Relaxed structures: F-43m ZnSe(100) on Pm-3m BaSnO3(100)

2 cells of ZnSe(100) on 2 of BaSnO3(100), with [001] along [011]; the film is strained by +3.3% and +3.3% in the plane and −3.8% along its normal. The learned potential PET-MAD placed the film on the substrate, for up to three pairs of terminations. DFT then relaxed up to 6 Å on each side of the interface, with the rest of the substrate held and the rest of the film rigid, and the same atoms of each slab alone.

The interface (10 Ba, 30 O, 14 Se, 10 Sn and 14 Zn atoms), relaxed in r2SCAN+rVV10:
78
Lattice="4.1233 4.1233 0 -4.1233 4.1233 0 0 0 51.2" pbc="T T F"
O 2.059 2.06 6.702
O 2.059 6.183 6.702
Ba -4.122 4.122 6.826
Ba 0.001 4.122 6.826
Sn -2.063 6.183 8.741
Sn 2.061 6.183 8.741
O 0 2.06 8.762
O -2.061 4.122 8.762
O 2.062 4.122 8.762
O 0 6.183 8.762
O -2.063 2.062 10.811
O 2.061 2.062 10.811
Ba -0.003 4.12 10.84
Ba 4.121 4.12 10.84
Sn -2.062 2.062 12.875
O 0 2.062 12.875
Sn 2.062 2.062 12.875
O -2.062 4.123 12.875
O 2.062 4.123 12.875
O 0 6.185 12.875
Ba 0 0 14.936
O -2.062 2.062 14.936
O 2.062 2.062 14.936
Ba 0 4.123 14.936
Sn -2.062 2.062 16.998
O 0 2.062 16.998
Sn 2.062 2.062 16.998
O -2.062 4.123 16.998
O 2.062 4.123 16.998
O 0 6.185 16.998
Ba 0 0 19.059
O -2.062 2.062 19.059
O 2.062 2.062 19.059
Ba 0 4.123 19.059
Sn -2.053 2.062 21.115
O 0.001 2.065 21.058
Sn 2.054 2.062 21.115
O -2.064 4.124 21.117
O 2.065 4.124 21.117
O 0.001 6.183 21.186
Ba 0.001 0.015 23.191
O -1.925 2.063 23.177
O 1.927 2.063 23.177
Ba 0.001 4.111 23.191
O 0.001 6.188 24.993
O -2.058 4.125 25.172
O 2.061 4.125 25.172
Sn -1.992 6.186 25.2
Sn 1.995 6.186 25.2
O 0.002 2.063 25.481
Zn 0.003 2.071 27.394
Se -1.882 6.194 28.062
Se 1.888 6.194 28.062
Zn -2.057 4.133 29.402
Zn 2.066 4.133 29.402
Se 0.005 0.021 30.771
Se 0.005 4.122 30.77
Zn 0.005 2.072 32.126
Zn 0.005 6.195 32.112
Se -2.057 2.071 33.469
Se 2.067 2.071 33.469
Zn -2.057 4.133 34.827
Zn 2.067 4.133 34.827
Se 0.005 0.01 36.185
Se 0.005 4.133 36.185
Zn 0.005 2.071 37.543
Zn 0.005 6.195 37.543
Se -2.057 2.071 38.901
Se 2.067 2.071 38.901
Zn -2.057 4.133 40.258
Zn 2.067 4.133 40.258
Se -0.005 0.01 41.617
Se 0.015 4.132 41.617
Zn 0.005 2.071 42.995
Zn 0.006 6.195 42.993
Se -2.057 2.261 44.4
Se -2.056 6.01 44.4
Zn 2.066 4.136 44.486

The strained slab of F-43m ZnSe(100) alone (14 Se and 14 Zn atoms), relaxed in r2SCAN+rVV10:
28
Lattice="4.1233 4.1233 0 -4.1233 4.1233 0 0 0 30.24" pbc="T T F"
Zn 0.003 2.079 6.822
Se -1.87 6.199 6.908
Se 1.878 6.2 6.909
Zn -2.057 4.137 8.315
Zn 2.07 4.137 8.314
Se 0.006 0.026 9.693
Se 0.006 4.125 9.691
Zn 0.011 6.198 11.04
Zn 0.011 2.077 11.055
Se -2.051 2.075 12.401
Se 2.072 2.075 12.401
Zn -2.051 4.136 13.759
Zn 2.072 4.136 13.759
Se 0.01 0.013 15.116
Se 0.01 4.136 15.116
Zn 0.01 2.075 16.474
Zn 0.01 6.198 16.474
Se -2.051 2.075 17.832
Se 2.072 2.075 17.832
Zn -2.051 4.136 19.19
Zn 2.072 4.136 19.19
Se 0 0.013 20.549
Se 0.02 4.135 20.549
Zn 0.01 2.074 21.927
Zn 0.011 6.198 21.925
Se -2.052 2.265 23.331
Se -2.051 6.013 23.332
Zn 2.071 4.139 23.418

The interface (10 Ba, 30 O, 14 Se, 10 Sn and 14 Zn atoms), relaxed in r2SCAN+rVV10:
78
Lattice="4.1233 4.1233 0 -4.1233 4.1233 0 0 0 51.2" pbc="T T F"
O -0.001 2.059 6.677
Sn 2.06 2.06 6.696
O -2.059 4.122 6.677
O 2.064 4.122 6.677
O -0.001 6.182 6.677
Sn 2.06 6.184 6.696
Ba -0.002 4.12 8.668
O -2.062 6.184 8.722
O 2.062 6.184 8.722
Ba -0.002 8.243 8.668
O 0.001 2.061 10.778
O -2.059 4.122 10.779
O 2.064 4.122 10.779
Sn -2.061 6.183 10.784
O 0.001 6.184 10.778
Sn 2.062 6.183 10.784
Ba 0 0 12.838
O -2.062 2.062 12.838
O 2.062 2.062 12.838
Ba 0 4.123 12.838
Sn -2.062 2.062 14.9
O 0 2.062 14.9
Sn 2.062 2.062 14.9
O -2.062 4.123 14.9
O 2.062 4.123 14.9
O 0 6.185 14.9
Ba 0 0 16.962
O -2.062 2.062 16.962
O 2.062 2.062 16.962
Ba 0 4.123 16.962
Sn -2.062 2.062 19.023
O 0 2.062 19.023
Sn 2.062 2.062 19.023
O -2.062 4.123 19.023
O 2.062 4.123 19.023
O 0 6.185 19.023
Ba 0 0 21.075
O -2.061 2.062 21.065
O 2.062 2.062 21.096
Ba 0 4.123 21.075
Sn -2.061 2.062 23.133
O -0.022 2.059 23.132
O 0.024 6.188 23.132
Sn 2.062 2.062 23.162
O -2.058 4.099 23.152
O 2.06 4.148 23.153
Ba -4.122 4.123 25.136
Ba 0 4.124 25.136
O -2.06 6.184 25.137
O -2.061 2.062 25.271
Zn -2.059 2.062 27.206
Se 0.124 2.061 28.06
Se -0.119 6.184 28.061
Zn -4.12 4.123 29.461
Zn 0.004 4.123 29.461
Se -2.058 4.123 30.807
Se 2.065 4.122 30.807
Zn -2.058 2.061 32.155
Zn -2.057 6.184 32.157
Se 0.004 2.061 33.505
Se 0.004 6.184 33.505
Zn -4.119 4.123 34.863
Zn 0.004 4.123 34.863
Se -2.058 4.123 36.22
Se 2.066 4.123 36.22
Zn -2.058 2.061 37.578
Zn -2.058 6.184 37.578
Se 0.004 2.061 38.936
Se 0.004 6.184 38.936
Zn -4.119 4.123 40.294
Zn 0.004 4.123 40.294
Se -2.048 4.122 41.653
Se 2.055 4.123 41.653
Zn -2.058 2.061 43.031
Zn -2.057 6.184 43.029
Se 0.005 1.876 44.436
Se 0.003 6.374 44.435
Zn 0.003 4.125 44.522

The interface (10 Ba, 30 O, 14 Se, 10 Sn and 14 Zn atoms), relaxed in r2SCAN+rVV10:
78
Lattice="4.1233 4.1233 0 -4.1233 4.1233 0 0 0 53.76" pbc="T T F"
O -0.001 2.059 6.52
Sn 2.06 2.06 6.538
O -2.059 4.122 6.52
O 2.064 4.122 6.52
O -0.001 6.182 6.52
Sn 2.06 6.184 6.538
Ba -0.002 4.12 8.511
Ba -0.002 8.243 8.511
O -2.062 6.184 8.565
O 2.062 6.184 8.565
O 0.001 2.061 10.621
O -2.059 4.122 10.621
O 2.064 4.122 10.621
Sn -2.061 6.183 10.627
O 0.001 6.184 10.621
Sn 2.062 6.183 10.627
Ba 0 0 12.681
O -2.062 2.062 12.681
O 2.062 2.062 12.681
Ba 0 4.123 12.681
Sn -2.062 2.062 14.743
O 0 2.062 14.743
Sn 2.062 2.062 14.743
O -2.062 4.123 14.743
O 2.062 4.123 14.743
O 0 6.185 14.743
Ba 0 0 16.804
O -2.062 2.062 16.804
O 2.062 2.062 16.804
Ba 0 4.123 16.804
Sn -2.062 2.062 18.866
O 0 2.062 18.866
Sn 2.062 2.062 18.866
O -2.062 4.123 18.866
O 2.062 4.123 18.866
O 0 6.185 18.866
O -2.06 2.072 20.927
Ba -4.122 4.123 20.907
Ba 0 4.123 20.907
O -2.062 6.174 20.924
Sn -2.061 2.06 23.006
O 0.001 2.066 22.975
O -2.068 4.123 22.995
O 2.07 4.122 22.95
Sn -2.061 6.184 22.998
O 0 6.175 22.972
Ba 0.018 4.117 24.917
Ba 4.108 4.114 24.918
O 2.065 2.107 25.038
O 2.06 6.159 25.043
Se -2.051 4.677 27.707
Zn -2.042 3.125 29.415
Zn -2.042 6.16 29.463
Se 0.011 2.557 30.677
Se 0.028 6.679 30.677
Zn -0.008 0.493 32.047
Zn 0.048 4.616 32.048
Se -2.042 4.618 33.386
Se 2.082 4.617 33.411
Zn -2.041 2.555 34.749
Zn 2.082 2.555 34.749
Se 0.02 2.555 36.107
Se 0.02 6.679 36.107
Zn 0.02 0.494 37.465
Zn 0.02 4.617 37.465
Se -2.041 4.617 38.822
Se 2.082 4.617 38.822
Zn -2.041 2.555 40.18
Zn 2.082 2.555 40.18
Se 0.02 2.555 41.538
Se 0.02 6.679 41.538
Zn 0.02 0.518 42.886
Zn 0.022 4.592 42.889
Se -2.043 4.622 44.266
Se 2.085 4.619 44.267
Zn -1.51 6.685 45.517
Zn 1.554 6.687 45.511
Se 0.024 6.659 47.218

The strained slab of F-43m ZnSe(100) alone (14 Se and 14 Zn atoms), relaxed in r2SCAN+rVV10:
28
Lattice="4.1233 4.1233 0 -4.1233 4.1233 0 0 0 33.6" pbc="T T F"
Se -2.044 4.613 7.051
Zn -2.042 3.082 8.755
Zn -2.04 6.149 8.751
Se 0.021 2.555 9.999
Se 0.018 6.681 10.001
Zn -0.007 0.495 11.379
Zn 0.056 4.619 11.375
Se -2.037 4.614 12.712
Se 2.085 4.616 12.743
Zn -2.034 2.553 14.081
Zn 2.089 2.553 14.081
Se 0.028 2.553 15.439
Se 0.028 6.677 15.439
Zn 0.028 0.492 16.796
Zn 0.028 4.615 16.796
Se -2.034 4.615 18.154
Se 2.089 4.615 18.154
Zn -2.034 2.553 19.512
Zn 2.089 2.553 19.512
Se 0.028 2.553 20.87
Se 0.028 6.677 20.87
Zn 0.028 0.516 22.218
Zn 0.029 4.59 22.221
Se -2.035 4.62 23.598
Se 2.092 4.617 23.599
Zn -2.562 2.562 24.843
Zn -1.503 6.683 24.849
Se 0.031 6.656 26.549
